Crystal record: ZrMn6AlIn5 (P-6m2)

This crystal was modelled from ZrMn6AlSn5 (P-6m2; itself a constructed crystal) by replacing Sn by In.

VASP relaxed the cell in r2SCAN, with PBE PAW potentials (Al, Mn_pv, Zr_sv, In_d), a 500 eV cutoff, Gaussian smearing of 0.1 eV. A copy was also relaxed with PBEsol (VASP) and the machine-learned potential PET-OMat-S.

Computing times, on virtual CPUs of a shared Intel Xeon server
Method | k-points | One run
r2SCAN (VASP) | 7×7×4 | not given
PBEsol (VASP) | 7×7×4 | not given
PET-OMat-S | n/a | under 1 s on 1 CPU
PBEsol+DMFT (w2dynamics) | 8×8×4 | 12 min on 8 CPUs
One run is the wall time to compute the 13-atom cell from scratch, at fixed geometry with those k-points, plus any analysis of its bands, orbitals and charges, which differs between methods. DMFT's k-points and times are for primitive cells, which can have fewer atoms, and one run covers its bands and all the iterations of its loop.

r2SCAN tends to overstate a metal's moments. The formation energy's elemental references include antiferromagnetic fcc Mn. The density of states is a broadened average over interpolated bands, and can be 20% or more from the value at the Fermi level itself. Bulk ZrMn6AlIn5 was computed with parallel spins. At its relaxed geometry under PBEsol, one antiparallel start ends about 30 meV per magnetic atom higher, and no other order was tried. That test may not hold for r2SCAN, which finds much larger moments.

{"space_group": "P-6m2 (No. 187)", "abc_angstrom": [5.505, 5.505, 9.25], "angles": [90, 90, 120], "sites": [["Al", "1c", 0.3333, 0.6667, 0], ["Mn", "6n", 0.0055, 0.5028, 0.2349], ["Zr", "1a", 0, 0, 0], ["In", "1d", 0.3333, 0.6667, 0.5], ["In", "1e", 0.6667, 0.3333, 0], ["In", "1f", 0.6667, 0.3333, 0.5], ["In", "2g", 0, 0, 0.3322]]}

At 0 K, PET-OMat-S finds a vibration that is very soft or unstable.

Property | r2SCAN | PBEsol | PET-OMat-S
Formation energy (eV/atom) | −0.133 | 0.052 | 0.014
Spin moment per atom (μB) | 1.63 | 1.02 | n/a
Volume per atom (Å³) | 18.67 | 16.40 | 17.35
Bulk modulus (GPa) | n/a | n/a | 70
Density of states within 0.4 eV of E_F (states/eV per atom) | 0.55 | 1.02 | n/a

It has no band gap in r2SCAN. Dynamical mean-field theory (PBEsol+DMFT in w2dynamics; U = 6 eV and J = 0.76 eV on Mn d) describes the paramagnet at 600 K. Such results depend on U and J. The paramagnet is a bad metal, in which d electrons of Mn scatter too strongly to form quasiparticles, so it has no mass enhancement. It has unscreened d moments of up to 3.3 μB.